Relaxed point defects in SrIn2S4 (Pnma)

Each is one defect in a periodic cell, named by the atoms that it adds and removes. Nearby atoms may have rearranged, and its site needn't be the most stable one. Unless it was free, the lattice is the bulk crystal's, which may come from another functional.

One S vacancy (In24S47Sr12, charge +2), loosely relaxed in r2SCAN+rVV10:
83
Lattice="0 -11.6401 0 -11.7128 0 0 0 0 -13.7486" pbc="T T T"
S -4.406 -10.668 -13.395
S -4.399 -6.788 -13.386
S -4.399 -2.913 -13.386
S -1.057 -10.672 -12.691
S -1.049 -6.817 -12.658
S -1.049 -2.884 -12.656
In -6.807 -10.67 -12.419
In -6.795 -6.779 -12.401
In -6.795 -2.924 -12.401
In -10.962 -8.748 -12.269
In -10.962 -0.953 -12.266
In -10.965 -4.851 -12.241
S -9.289 -10.67 -11.521
Sr -3.079 -8.724 -11.513
S -9.306 -6.79 -11.531
Sr -3.055 -4.85 -11.479
S -9.303 -2.914 -11.529
Sr -3.083 -0.976 -11.516
S -6.191 -8.73 -10.784
S -6.189 -4.852 -10.769
S -6.191 -0.971 -10.785
S -0.231 -8.803 -9.764
S -0.302 -4.849 -9.833
S -0.22 -0.897 -9.761
S -3.594 -10.671 -9.183
Sr -8.856 -8.661 -9.246
Sr -8.906 -4.849 -9.158
Sr -8.852 -1.039 -9.246
S -3.424 -6.814 -9.117
S -3.422 -2.883 -9.12
In -5.19 -8.685 -8.388
In -5.076 -4.849 -8.378
In -5.19 -1.013 -8.387
In -1.24 -10.671 -8.34
In -0.935 -6.799 -8.247
In -0.937 -2.897 -8.248
S -7.122 -10.669 -7.861
S -6.913 -6.76 -7.903
S -6.913 -2.94 -7.904
S -10.24 -6.847 -7.247
S -10.242 -2.854 -7.241
S -1.331 -8.829 -6.502
S -1.412 -4.849 -6.502
S -1.33 -0.873 -6.498
S -4.801 -8.752 -5.896
S -4.784 -4.85 -5.859
S -4.801 -0.949 -5.895
In -10.71 -4.853 -5.561
In -6.59 -10.672 -5.381
In -6.593 -6.78 -5.38
In -6.592 -2.921 -5.381
In -10.77 -8.567 -5.314
In -10.77 -1.132 -5.314
Sr -2.824 -10.67 -4.587
S -8.276 -8.728 -4.643
Sr -2.804 -6.79 -4.622
S -8.26 -4.85 -4.623
Sr -2.801 -2.911 -4.619
S -8.273 -0.975 -4.644
S -11.278 -10.668 -3.969
S -11.414 -6.702 -3.847
S -11.411 -2.999 -3.849
S -5.523 -10.67 -2.998
S -5.51 -6.797 -3.004
S -5.511 -2.902 -3.004
Sr -8.643 -10.672 -2.25
S -2.389 -8.734 -2.26
S -2.389 -0.963 -2.256
Sr -8.671 -6.781 -2.244
S -2.422 -4.85 -2.229
Sr -8.67 -2.919 -2.243
In -0.759 -10.67 -1.472
In -4.906 -8.726 -1.381
In -0.792 -6.787 -1.428
In -4.91 -4.851 -1.383
In -0.792 -2.914 -1.427
In -4.907 -0.974 -1.381
S -10.687 -8.74 -1.052
S -10.69 -0.96 -1.051
S -10.694 -4.849 -0.998
S -7.307 -8.724 -0.39
S -7.306 -4.851 -0.395
S -7.307 -0.979 -0.388

One S vacancy (In24S47Sr12, charge -2), loosely relaxed in r2SCAN+rVV10:
83
Lattice="0 -11.6401 0 -11.7128 0 0 0 0 -13.7486" pbc="T T T"
S -4.393 -2.895 -13.374
S -4.398 -10.681 -13.314
S -4.405 -6.83 -13.322
S -1.053 -10.67 -12.729
S -1.051 -6.783 -12.719
S -1.083 -2.893 -12.709
In -6.82 -2.924 -12.452
In -6.821 -10.748 -12.414
In -10.946 -8.747 -12.272
In -6.78 -6.847 -12.316
In -10.98 -0.978 -12.257
In -10.984 -4.847 -12.235
S -9.312 -10.69 -11.49
Sr -2.992 -8.723 -11.487
S -9.291 -6.807 -11.507
Sr -3.074 -4.81 -11.478
S -9.327 -2.939 -11.519
Sr -3.102 -0.951 -11.406
S -6.187 -4.863 -10.765
S -6.302 -1.047 -10.846
S -6.223 -8.842 -10.656
S -0.241 -8.693 -9.862
S -0.31 -0.974 -9.856
S -0.333 -4.849 -9.85
Sr -8.908 -8.711 -9.15
S -3.39 -6.701 -9.159
Sr -8.865 -1.036 -9.157
S -3.296 -10.536 -9.128
Sr -8.902 -4.868 -9.142
S -3.479 -2.853 -9.099
In -4.908 -8.595 -8.39
In -5.128 -4.756 -8.351
In -5.319 -0.683 -8.28
In -0.857 -10.648 -8.247
In -0.917 -6.784 -8.222
In -1.025 -2.902 -8.235
S -6.892 -6.846 -7.921
S -6.991 -3.015 -7.855
S -10.115 -10.678 -7.282
S -10.23 -6.774 -7.251
S -10.308 -2.924 -7.283
S -1.367 -8.737 -6.476
S -1.444 -4.864 -6.478
S -1.401 -0.933 -6.478
In -6.924 -10.705 -6.034
S -4.761 -8.676 -5.906
S -4.816 -4.896 -5.832
S -4.767 -1.082 -5.726
In -10.701 -8.702 -5.46
In -10.733 -4.838 -5.491
In -10.731 -1.007 -5.486
In -6.606 -6.831 -5.379
In -6.582 -2.89 -5.352
Sr -2.921 -10.693 -4.643
Sr -2.8 -6.806 -4.608
S -8.258 -4.866 -4.594
Sr -2.811 -2.927 -4.608
S -8.342 -1.1 -4.552
S -8.326 -8.6 -4.519
S -11.355 -10.67 -3.904
S -11.416 -6.762 -3.879
S -11.431 -2.937 -3.878
S -5.502 -10.657 -3.003
S -5.497 -6.815 -2.953
S -5.514 -2.962 -2.937
Sr -8.585 -10.677 -2.377
Sr -8.678 -2.942 -2.256
S -2.401 -8.741 -2.24
Sr -8.675 -6.781 -2.221
S -2.416 -4.867 -2.215
S -2.398 -0.966 -2.246
In -0.739 -10.68 -1.519
In -0.756 -6.801 -1.491
In -0.77 -2.906 -1.48
In -4.925 -8.802 -1.383
In -4.924 -0.93 -1.426
In -4.904 -4.876 -1.336
S -10.649 -8.742 -1.035
S -10.677 -4.846 -1.004
S -10.665 -0.97 -1.028
S -7.338 -0.968 -0.483
S -7.302 -4.89 -0.363
S -7.314 -8.754 -0.331

One S vacancy (In24S47Sr12, charge -1, atomic moments summing to 0.7 μB), relaxed in r2SCAN+rVV10:
83
Lattice="0 -11.6401 0 -11.7128 0 0 0 0 -13.7486" pbc="T T T"
S -4.398 -10.673 -13.281
S -4.408 -6.823 -13.336
S -4.408 -2.878 -13.34
S -1.052 -10.671 -12.729
S -1.06 -6.795 -12.718
S -1.062 -2.902 -12.718
In -6.815 -10.68 -12.371
In -6.799 -6.819 -12.358
In -6.803 -2.887 -12.367
In -10.963 -8.739 -12.27
In -10.965 -0.969 -12.269
In -10.972 -4.853 -12.248
S -9.314 -10.678 -11.482
Sr -3.032 -8.74 -11.464
S -9.302 -6.8 -11.507
Sr -3.056 -4.845 -11.512
S -9.303 -2.92 -11.505
Sr -3.043 -0.961 -11.456
S -6.182 -4.853 -10.758
S -6.245 -8.786 -10.651
S -6.25 -0.938 -10.669
S -0.322 -8.727 -9.854
S -0.327 -4.852 -9.852
S -0.325 -0.98 -9.855
Sr -8.937 -8.702 -9.153
Sr -8.905 -4.854 -9.151
Sr -8.933 -1.008 -9.156
S -3.438 -10.661 -9.053
S -3.405 -6.743 -9.136
S -3.419 -2.947 -9.128
In -4.981 -8.601 -8.358
In -5.143 -4.842 -8.356
In -5.012 -1.071 -8.343
In -0.915 -10.671 -8.229
In -0.925 -6.787 -8.219
In -0.939 -2.917 -8.221
S -6.931 -6.796 -7.895
S -6.941 -2.917 -7.885
S -10.168 -10.674 -7.285
S -10.245 -6.779 -7.254
S -10.256 -2.927 -7.258
S -1.408 -8.739 -6.474
S -1.442 -4.855 -6.468
S -1.41 -0.961 -6.47
In -6.996 -10.688 -6.231
S -4.817 -8.709 -5.873
S -4.82 -4.856 -5.843
S -4.808 -1.004 -5.846
In -10.728 -8.712 -5.472
In -10.744 -4.853 -5.481
In -10.729 -0.994 -5.473
In -6.61 -6.826 -5.362
In -6.604 -2.884 -5.357
Sr -2.911 -10.674 -4.633
S -8.294 -8.691 -4.612
Sr -2.822 -6.801 -4.608
S -8.255 -4.856 -4.603
Sr -2.817 -2.912 -4.608
S -8.294 -1.015 -4.609
S -11.359 -10.672 -3.906
S -11.4 -6.777 -3.878
S -11.404 -2.928 -3.88
S -5.49 -10.669 -2.98
S -5.51 -6.801 -2.962
S -5.508 -2.912 -2.959
Sr -8.57 -10.672 -2.354
Sr -8.66 -2.914 -2.253
S -2.398 -8.736 -2.244
Sr -8.665 -6.795 -2.248
S -2.42 -4.853 -2.219
S -2.397 -0.964 -2.243
In -0.734 -10.674 -1.516
In -0.755 -6.802 -1.488
In -0.755 -2.901 -1.487
In -4.912 -8.795 -1.382
In -4.914 -0.912 -1.384
In -4.916 -4.855 -1.349
S -10.647 -8.744 -1.036
S -10.667 -4.851 -1.018
S -10.647 -0.96 -1.036
S -7.309 -8.745 -0.359
S -7.301 -4.856 -0.366
S -7.314 -0.961 -0.376

One Sr vacancy (In24S48Sr11, charge -2), relaxed in r2SCAN+rVV10:
83
Lattice="0 -11.6401 0 -11.7128 0 0 0 0 -13.7486" pbc="T T T"
S -4.406 -6.782 -13.353
S -4.411 -10.671 -13.349
S -4.403 -2.918 -13.35
S -1.062 -10.672 -12.783
S -1.054 -6.772 -12.699
S -1.056 -2.932 -12.699
In -6.808 -10.671 -12.385
In -6.814 -6.79 -12.386
In -6.811 -2.912 -12.387
In -10.984 -8.748 -12.264
In -10.984 -0.956 -12.264
In -10.972 -4.851 -12.238
S -9.299 -10.674 -11.505
Sr -3.039 -8.731 -11.493
S -9.313 -6.791 -11.497
Sr -3.056 -4.851 -11.472
S -9.308 -2.912 -11.498
Sr -3.039 -0.97 -11.493
S -6.198 -8.733 -10.763
S -6.206 -4.852 -10.78
S -6.199 -0.97 -10.764
S -0.334 -8.746 -9.873
S -0.334 -0.957 -9.873
S -0.354 -4.854 -9.821
S -3.458 -10.672 -9.155
Sr -8.914 -8.734 -9.136
S -3.457 -6.788 -9.137
Sr -8.918 -4.852 -9.143
S -3.457 -2.912 -9.138
Sr -8.912 -0.969 -9.135
In -5.117 -8.736 -8.358
In -5.106 -4.852 -8.358
In -5.118 -0.968 -8.359
In -0.987 -10.671 -8.193
In -0.946 -6.817 -8.2
In -0.948 -2.888 -8.202
S -6.918 -10.67 -7.886
S -6.922 -6.769 -7.945
S -6.922 -2.933 -7.946
S -10.26 -10.672 -7.284
S -10.234 -6.784 -7.258
S -10.236 -2.918 -7.257
S -1.442 -8.725 -6.524
S -1.454 -4.851 -6.456
S -1.439 -0.98 -6.523
S -4.809 -8.709 -5.862
S -4.809 -0.993 -5.862
S -4.796 -4.852 -5.841
In -10.781 -8.747 -5.508
In -10.756 -4.852 -5.501
In -10.777 -0.955 -5.505
In -6.584 -6.825 -5.417
In -6.584 -2.878 -5.418
In -6.475 -10.67 -5.346
S -8.254 -8.721 -4.652
Sr -2.797 -6.921 -4.602
S -8.239 -4.853 -4.64
Sr -2.798 -2.781 -4.6
S -8.25 -0.981 -4.65
S -11.232 -10.669 -3.864
S -11.365 -6.795 -3.888
S -11.364 -2.909 -3.889
S -5.515 -6.789 -2.972
S -5.517 -2.909 -2.976
S -5.64 -10.673 -2.902
Sr -8.649 -10.67 -2.263
Sr -8.665 -6.799 -2.288
S -2.405 -4.851 -2.27
Sr -8.665 -2.905 -2.289
S -2.401 -8.704 -2.206
S -2.399 -0.995 -2.205
In -0.817 -10.671 -1.622
In -0.777 -6.805 -1.48
In -0.778 -2.897 -1.479
In -4.879 -8.737 -1.391
In -4.886 -4.848 -1.377
In -4.878 -0.966 -1.389
S -10.659 -8.72 -1.024
S -10.676 -4.851 -1.022
S -10.66 -0.98 -1.025
S -7.296 -8.712 -0.372
S -7.307 -4.852 -0.4
S -7.296 -0.99 -0.373

One Sr vacancy (In24S48Sr11, charge -1, atomic moments summing to 0.7 μB), relaxed in r2SCAN+rVV10:
83
Lattice="0 -11.6401 0 -11.7128 0 0 0 0 -13.7486" pbc="T T T"
S -4.41 -10.671 -13.352
S -4.408 -6.783 -13.356
S -4.409 -2.915 -13.352
S -1.058 -10.67 -12.776
S -1.052 -6.772 -12.691
S -1.052 -2.934 -12.694
In -6.81 -10.672 -12.387
In -6.816 -6.789 -12.386
In -6.818 -2.914 -12.385
In -10.985 -8.745 -12.27
In -10.966 -4.852 -12.254
In -10.983 -0.958 -12.271
S -9.305 -10.673 -11.509
Sr -3.042 -8.732 -11.496
S -9.313 -6.792 -11.501
Sr -3.059 -4.85 -11.476
S -9.313 -2.915 -11.498
Sr -3.039 -0.971 -11.496
S -6.204 -8.733 -10.764
S -6.208 -4.852 -10.773
S -6.201 -0.969 -10.762
S -0.338 -8.741 -9.868
S -0.332 -0.965 -9.873
S -0.346 -4.853 -9.825
S -3.466 -10.674 -9.156
Sr -8.923 -4.856 -9.151
Sr -8.918 -8.737 -9.147
S -3.475 -6.789 -9.141
S -3.467 -2.913 -9.139
Sr -8.918 -0.967 -9.147
In -5.126 -8.739 -8.372
In -5.112 -4.849 -8.361
In -5.123 -0.966 -8.368
In -0.995 -10.676 -8.223
In -0.974 -6.804 -8.223
In -0.965 -2.898 -8.221
S -6.926 -10.671 -7.877
S -6.935 -6.776 -7.929
S -6.936 -2.928 -7.93
S -10.273 -10.665 -7.272
S -10.257 -6.802 -7.251
S -10.246 -2.909 -7.254
S -1.451 -8.724 -6.532
S -1.448 -4.852 -6.462
S -1.436 -0.981 -6.534
S -4.78 -8.718 -5.874
S -4.786 -0.989 -5.871
S -4.786 -4.85 -5.847
In -10.762 -8.752 -5.485
In -10.754 -4.85 -5.489
In -10.763 -0.955 -5.491
In -6.573 -6.807 -5.405
In -6.575 -2.886 -5.407
In -6.467 -10.68 -5.342
S -8.224 -8.722 -4.651
Sr -2.794 -6.905 -4.585
S -8.241 -4.851 -4.64
Sr -2.79 -2.789 -4.585
S -8.235 -0.982 -4.649
S -11.236 -10.67 -3.862
S -11.369 -6.798 -3.891
S -11.363 -2.904 -3.889
S -5.517 -6.79 -2.974
S -5.515 -2.908 -2.976
S -5.64 -10.672 -2.899
Sr -8.649 -10.672 -2.259
Sr -8.662 -6.797 -2.284
S -2.403 -4.85 -2.262
Sr -8.662 -2.905 -2.284
S -2.396 -8.701 -2.204
S -2.392 -0.992 -2.201
In -0.816 -10.667 -1.61
In -0.777 -6.803 -1.47
In -0.776 -2.898 -1.472
In -4.867 -8.735 -1.388
In -4.885 -4.848 -1.378
In -4.868 -0.966 -1.387
S -10.656 -8.718 -1.029
S -10.677 -4.85 -1.034
S -10.658 -0.979 -1.029
S -7.292 -8.717 -0.374
S -7.303 -4.852 -0.396
S -7.292 -0.989 -0.372

One In vacancy (In23S48Sr12, charge -3), relaxed in r2SCAN+rVV10:
83
Lattice="0 -11.6401 0 -11.7128 0 0 0 0 -13.7486" pbc="T T T"
S -4.391 -6.799 -13.362
S -4.392 -2.898 -13.363
S -4.387 -10.669 -13.292
S -1.051 -10.67 -12.744
S -1.059 -6.796 -12.721
S -1.059 -2.906 -12.721
In -6.804 -10.67 -12.37
In -6.793 -6.8 -12.396
In -6.793 -2.902 -12.394
In -10.963 -8.735 -12.264
In -10.962 -0.966 -12.262
In -10.97 -4.851 -12.247
S -9.311 -10.671 -11.494
S -9.308 -6.797 -11.499
Sr -3.071 -4.85 -11.477
S -9.308 -2.908 -11.497
Sr -3.058 -0.967 -11.453
Sr -3.06 -8.731 -11.45
S -6.185 -8.712 -10.78
S -6.196 -4.853 -10.78
S -6.185 -0.989 -10.782
S -0.333 -8.735 -9.867
S -0.353 -4.85 -9.871
S -0.333 -0.966 -9.867
S -3.411 -10.671 -9.103
Sr -8.844 -8.759 -9.11
S -3.462 -6.792 -9.142
Sr -8.906 -4.852 -9.145
S -3.461 -2.907 -9.143
Sr -8.842 -0.942 -9.11
In -5.176 -8.81 -8.283
In -5.107 -4.852 -8.33
In -5.177 -0.896 -8.287
In -0.916 -10.669 -8.212
In -0.983 -6.804 -8.242
In -0.983 -2.896 -8.243
S -6.898 -10.671 -7.916
S -6.927 -6.765 -7.93
S -6.927 -2.939 -7.931
S -10.239 -10.67 -7.27
S -10.279 -6.775 -7.293
S -10.278 -2.924 -7.293
S -1.4 -8.734 -6.472
S -1.45 -4.851 -6.51
S -1.399 -0.967 -6.472
S -4.73 -8.577 -5.854
S -4.73 -1.126 -5.856
S -4.859 -4.849 -5.813
In -10.696 -8.71 -5.481
In -10.727 -4.851 -5.511
In -10.696 -0.992 -5.481
In -6.615 -6.9 -5.386
In -6.619 -2.8 -5.387
Sr -3.008 -10.67 -4.678
S -8.335 -8.625 -4.583
Sr -2.815 -6.774 -4.624
S -8.256 -4.854 -4.636
Sr -2.814 -2.927 -4.622
S -8.334 -1.073 -4.58
S -11.384 -10.669 -3.906
S -11.449 -6.758 -3.897
S -11.451 -2.942 -3.899
S -5.478 -10.67 -2.962
S -5.513 -6.787 -2.946
S -5.515 -2.911 -2.946
Sr -8.523 -10.67 -2.474
S -2.397 -8.73 -2.251
Sr -8.675 -6.789 -2.296
Sr -8.675 -2.913 -2.299
S -2.392 -0.965 -2.25
S -2.413 -4.851 -2.218
In -0.728 -10.667 -1.538
In -0.752 -6.803 -1.498
In -0.753 -2.895 -1.498
In -4.915 -8.789 -1.395
In -4.905 -4.85 -1.364
In -4.914 -0.912 -1.394
S -10.641 -8.733 -1.034
S -10.663 -4.849 -1.015
S -10.643 -0.965 -1.035
S -7.317 -8.741 -0.381
S -7.314 -4.85 -0.377
S -7.317 -0.964 -0.381

One In vacancy (In23S48Sr12, charge -2, atomic moments summing to 0.6 μB), loosely relaxed in r2SCAN+rVV10:
83
Lattice="0 -11.6401 0 -11.7128 0 0 0 0 -13.7486" pbc="T T T"
S -4.394 -10.668 -13.288
S -4.407 -6.807 -13.343
S -4.409 -2.888 -13.343
S -1.049 -10.67 -12.741
S -1.058 -6.799 -12.72
S -1.059 -2.901 -12.719
In -6.813 -10.671 -12.385
In -6.807 -6.8 -12.386
In -6.809 -2.9 -12.384
In -10.963 -8.738 -12.274
In -10.963 -0.963 -12.272
In -10.978 -4.851 -12.25
S -9.31 -10.672 -11.485
Sr -3.047 -8.734 -11.463
S -9.312 -6.791 -11.504
Sr -3.065 -4.849 -11.506
S -9.308 -2.912 -11.5
Sr -3.048 -0.963 -11.461
S -6.199 -4.851 -10.773
S -6.2 -8.745 -10.737
S -6.196 -0.955 -10.737
S -0.333 -8.737 -9.862
S -0.354 -4.85 -9.867
S -0.33 -0.966 -9.862
S -3.433 -6.761 -9.154
S -3.435 -2.937 -9.156
S -3.418 -10.669 -9.092
Sr -8.917 -8.714 -9.132
Sr -8.909 -4.851 -9.143
Sr -8.915 -0.985 -9.13
In -5.059 -8.688 -8.298
In -5.126 -4.85 -8.335
In -5.059 -1.008 -8.292
In -0.897 -10.67 -8.207
In -0.958 -6.798 -8.227
In -0.961 -2.903 -8.229
S -6.841 -10.669 -8.117
S -6.927 -6.78 -7.932
S -6.927 -2.92 -7.934
S -10.184 -10.671 -7.255
S -10.269 -6.767 -7.276
S -10.271 -2.933 -7.277
S -1.397 -8.744 -6.479
S -1.457 -4.851 -6.503
S -1.396 -0.959 -6.48
S -4.773 -8.624 -5.856
S -4.774 -1.081 -5.851
S -4.865 -4.851 -5.824
In -10.697 -8.705 -5.466
In -10.74 -4.852 -5.495
In -10.695 -0.998 -5.468
In -6.632 -6.892 -5.38
In -6.633 -2.816 -5.383
Sr -2.987 -10.672 -4.662
S -8.331 -8.635 -4.587
Sr -2.832 -6.783 -4.622
S -8.263 -4.85 -4.637
Sr -2.828 -2.916 -4.621
S -8.328 -1.067 -4.591
S -11.389 -10.669 -3.91
S -11.461 -6.76 -3.896
S -11.461 -2.941 -3.898
S -5.48 -10.67 -2.951
S -5.517 -6.79 -2.949
S -5.514 -2.913 -2.948
Sr -8.527 -10.671 -2.466
Sr -8.676 -6.788 -2.296
Sr -8.675 -2.912 -2.299
S -2.4 -8.731 -2.247
S -2.427 -4.849 -2.21
S -2.396 -0.966 -2.244
In -0.729 -10.668 -1.538
In -0.758 -6.8 -1.497
In -0.756 -2.897 -1.497
In -4.912 -8.786 -1.391
In -4.914 -4.851 -1.365
In -4.913 -0.915 -1.39
S -10.644 -8.732 -1.039
S -10.668 -4.849 -1.015
S -10.646 -0.966 -1.039
S -7.317 -8.736 -0.364
S -7.314 -4.851 -0.366
S -7.318 -0.967 -0.365

One interstitial S atom (In24S49Sr12, charge -2), loosely relaxed in r2SCAN+rVV10:
85
Lattice="0 -11.6401 0 -11.7128 0 0 0 0 -13.7486" pbc="T T T"
S -4.434 -2.911 -13.545
S -4.454 -10.654 -13.408
S -4.456 -6.803 -13.403
S -1.06 -10.642 -12.762
S -1.056 -6.828 -12.763
S -1.052 -2.911 -12.793
In -6.888 -10.671 -12.439
In -6.887 -6.791 -12.437
In -10.991 -8.734 -12.261
In -10.967 -4.84 -12.27
In -6.728 -2.913 -12.341
In -10.974 -0.982 -12.269
Sr -3.007 -4.909 -11.69
Sr -3.023 -0.911 -11.688
S -9.384 -10.654 -11.511
Sr -3.093 -8.73 -11.504
S -9.385 -6.812 -11.517
S -9.345 -2.908 -11.528
S -6.213 -8.731 -10.834
S -6.423 -4.943 -10.816
S -6.395 -0.877 -10.826
S -4.094 -2.915 -10.236
S -0.4 -8.728 -9.861
S -0.415 -4.834 -9.873
S -0.421 -0.987 -9.873
S -3.459 -10.694 -9.168
Sr -8.873 -8.731 -9.165
S -3.457 -6.766 -9.17
Sr -8.93 -4.857 -9.142
Sr -8.917 -0.965 -9.145
In -4.934 -4.701 -8.45
In -5.144 -8.732 -8.416
In -4.929 -1.124 -8.441
In -0.969 -10.671 -8.235
In -0.97 -6.79 -8.231
In -0.96 -2.909 -8.242
S -6.893 -10.682 -7.982
S -6.895 -6.781 -7.984
S -6.895 -2.911 -7.935
S -3.287 -2.917 -7.45
S -10.239 -10.635 -7.306
S -10.238 -6.828 -7.304
S -10.294 -2.908 -7.272
S -1.463 -8.733 -6.48
S -1.346 -5.015 -6.366
S -1.347 -0.804 -6.366
S -4.811 -8.73 -5.89
S -4.897 -4.984 -5.796
S -4.895 -0.84 -5.793
In -6.629 -10.651 -5.462
In -10.767 -8.732 -5.548
In -6.631 -6.812 -5.465
In -10.723 -4.896 -5.488
In -10.722 -0.927 -5.488
In -6.572 -2.911 -5.436
S -8.256 -8.732 -4.67
Sr -2.848 -10.648 -4.598
Sr -2.848 -6.813 -4.601
S -8.286 -4.85 -4.648
Sr -2.802 -2.911 -4.628
S -8.284 -0.972 -4.647
S -11.306 -10.621 -3.864
S -11.308 -6.841 -3.864
S -11.374 -2.911 -3.903
S -5.566 -2.91 -3.056
S -5.552 -10.621 -2.986
S -5.55 -6.839 -2.987
Sr -8.66 -10.666 -2.296
S -2.41 -8.727 -2.254
Sr -8.66 -6.798 -2.298
S -2.412 -4.874 -2.262
Sr -8.679 -2.911 -2.297
S -2.413 -0.948 -2.26
In -0.749 -2.911 -1.551
In -0.736 -10.654 -1.524
In -0.732 -6.807 -1.525
In -4.967 -4.866 -1.45
In -4.969 -0.956 -1.45
In -4.927 -8.73 -1.372
S -10.645 -8.732 -1.028
S -10.666 -4.864 -1.048
S -10.668 -0.957 -1.048
S -7.351 -4.849 -0.45
S -7.352 -0.974 -0.451
S -7.36 -8.732 -0.403

One interstitial S atom (In24S49Sr12, charge -1, atomic moments summing to 0.6 μB), relaxed in r2SCAN+rVV10:
85
Lattice="0 -11.6401 0 -11.7128 0 0 0 0 -13.7486" pbc="T T T"
S -4.443 -2.913 -13.461
S -4.449 -10.656 -13.403
S -4.451 -6.806 -13.404
S -1.057 -10.642 -12.763
S -1.054 -6.827 -12.763
S -1.053 -2.913 -12.795
In -6.873 -10.665 -12.428
In -6.875 -6.799 -12.43
In -6.801 -2.913 -12.375
In -10.985 -8.734 -12.272
In -10.972 -4.848 -12.284
In -10.975 -0.976 -12.283
Sr -3.004 -4.921 -11.684
Sr -3.01 -0.907 -11.681
S -9.372 -10.656 -11.52
Sr -3.091 -8.732 -11.509
S -9.372 -6.81 -11.524
S -9.349 -2.911 -11.528
S -6.216 -8.731 -10.809
S -6.392 -4.931 -10.815
S -6.381 -0.894 -10.816
S -4.036 -2.918 -10.107
S -0.404 -8.731 -9.864
S -0.404 -4.836 -9.882
S -0.407 -0.985 -9.882
S -3.469 -10.699 -9.169
Sr -8.905 -8.73 -9.173
S -3.47 -6.761 -9.169
Sr -8.937 -4.86 -9.159
Sr -8.933 -0.961 -9.159
In -5.132 -8.731 -8.409
In -5.084 -4.83 -8.423
In -5.082 -0.988 -8.416
In -0.971 -10.677 -8.236
In -0.971 -6.785 -8.236
In -0.845 -2.909 -8.239
S -6.92 -10.67 -7.946
S -6.921 -6.791 -7.947
S -6.885 -2.909 -7.931
S -3.273 -2.903 -7.742
S -10.248 -10.646 -7.3
S -10.249 -6.815 -7.298
S -10.228 -2.909 -7.255
S -1.464 -8.732 -6.492
S -1.35 -4.967 -6.39
S -1.35 -0.852 -6.384
S -4.809 -8.731 -5.886
S -4.875 -4.952 -5.817
S -4.877 -0.867 -5.812
In -10.765 -8.732 -5.549
In -10.722 -4.893 -5.478
In -10.721 -0.927 -5.477
In -6.62 -10.649 -5.417
In -6.618 -6.811 -5.42
In -6.585 -2.911 -5.417
S -8.261 -8.731 -4.659
Sr -2.819 -2.91 -4.7
Sr -2.83 -10.653 -4.604
Sr -2.83 -6.807 -4.606
S -8.269 -4.853 -4.639
S -8.269 -0.968 -4.638
S -11.322 -10.627 -3.875
S -11.325 -6.834 -3.878
S -11.372 -2.91 -3.909
S -5.543 -10.635 -2.983
S -5.543 -6.826 -2.986
S -5.535 -2.911 -3.036
Sr -8.667 -10.666 -2.288
S -2.414 -8.729 -2.26
Sr -8.667 -6.799 -2.29
S -2.416 -4.861 -2.273
Sr -8.679 -2.912 -2.295
S -2.417 -0.959 -2.272
In -0.755 -2.911 -1.556
In -0.742 -10.658 -1.528
In -0.742 -6.804 -1.529
In -4.923 -8.731 -1.379
In -4.945 -4.859 -1.425
In -4.945 -0.965 -1.423
S -10.669 -4.864 -1.055
S -10.669 -0.959 -1.055
S -10.652 -8.732 -1.038
S -7.349 -8.733 -0.402
S -7.342 -4.847 -0.439
S -7.341 -0.978 -0.437

One interstitial Sr atom (In24S48Sr13, charge +2), loosely relaxed in r2SCAN+rVV10:
85
Lattice="0 -11.6401 0 -11.7128 0 0 0 0 -13.7486" pbc="T T T"
S -4.402 -10.741 -13.343
S -4.331 -6.788 -13.323
S -4.401 -2.837 -13.34
S -0.957 -10.483 -12.722
S -0.996 -6.791 -12.713
S -0.958 -3.097 -12.724
In -6.816 -10.676 -12.347
In -6.734 -6.788 -12.339
In -6.815 -2.901 -12.348
In -10.881 -8.657 -12.198
In -10.882 -4.929 -12.198
In -10.863 -0.974 -12.195
S -9.292 -10.664 -11.473
S -9.292 -2.919 -11.471
Sr -3.034 -8.723 -11.426
S -9.23 -6.791 -11.443
Sr -3.033 -4.855 -11.425
Sr -3.288 -0.969 -10.96
S -6.154 -8.749 -10.75
S -6.154 -4.827 -10.75
S -6.251 -0.971 -10.699
S -0.396 -0.971 -9.901
S -0.332 -8.723 -9.839
S -0.329 -4.857 -9.838
Sr -8.895 -8.733 -9.104
S -3.45 -6.788 -9.098
Sr -8.894 -4.849 -9.103
Sr -8.915 -0.967 -9.097
S -3.473 -10.636 -8.95
S -3.474 -2.943 -8.95
In -5.128 -8.686 -8.335
In -5.13 -4.89 -8.335
In -0.914 -10.654 -8.222
In -0.949 -6.791 -8.233
In -0.916 -2.924 -8.22
In -5.2 -0.967 -8.213
S -6.929 -10.663 -7.877
S -6.925 -6.79 -7.896
S -6.928 -2.913 -7.879
S -10.25 -6.789 -7.256
S -10.245 -10.67 -7.248
S -10.245 -2.91 -7.25
S -1.424 -8.71 -6.487
S -1.423 -4.872 -6.488
S -1.417 -0.968 -6.508
S -4.825 -8.702 -5.827
S -4.824 -4.877 -5.829
S -4.852 -0.969 -5.749
In -10.743 -8.691 -5.509
In -10.741 -4.887 -5.508
In -10.729 -0.97 -5.535
In -6.645 -10.643 -5.374
In -6.593 -6.79 -5.368
In -6.645 -2.935 -5.377
Sr -2.824 -10.624 -4.718
Sr -2.824 -2.955 -4.721
S -8.261 -8.708 -4.623
Sr -2.785 -6.791 -4.623
S -8.261 -4.868 -4.623
S -8.267 -0.969 -4.598
S -11.327 -10.648 -3.925
S -11.348 -6.789 -3.856
S -11.332 -2.932 -3.924
S -5.571 -10.572 -2.982
S -5.579 -3.008 -2.983
S -5.453 -6.788 -2.946
S -2.552 -0.97 -2.66
Sr -8.633 -10.651 -2.268
Sr -8.532 -6.79 -2.279
S -2.375 -4.86 -2.25
Sr -8.636 -2.925 -2.266
S -2.376 -8.72 -2.247
In -0.524 -10.37 -1.599
In -0.531 -3.206 -1.599
In -5.14 -0.971 -1.607
In -0.713 -6.79 -1.481
In -4.863 -8.706 -1.312
In -4.862 -4.871 -1.313
S -10.503 -8.644 -0.985
S -10.507 -4.934 -0.988
S -10.839 -0.967 -1.003
S -7.389 -0.968 -0.355
S -7.243 -8.735 -0.33
S -7.243 -4.845 -0.331
Sr -2.28 -0.969 -0.055
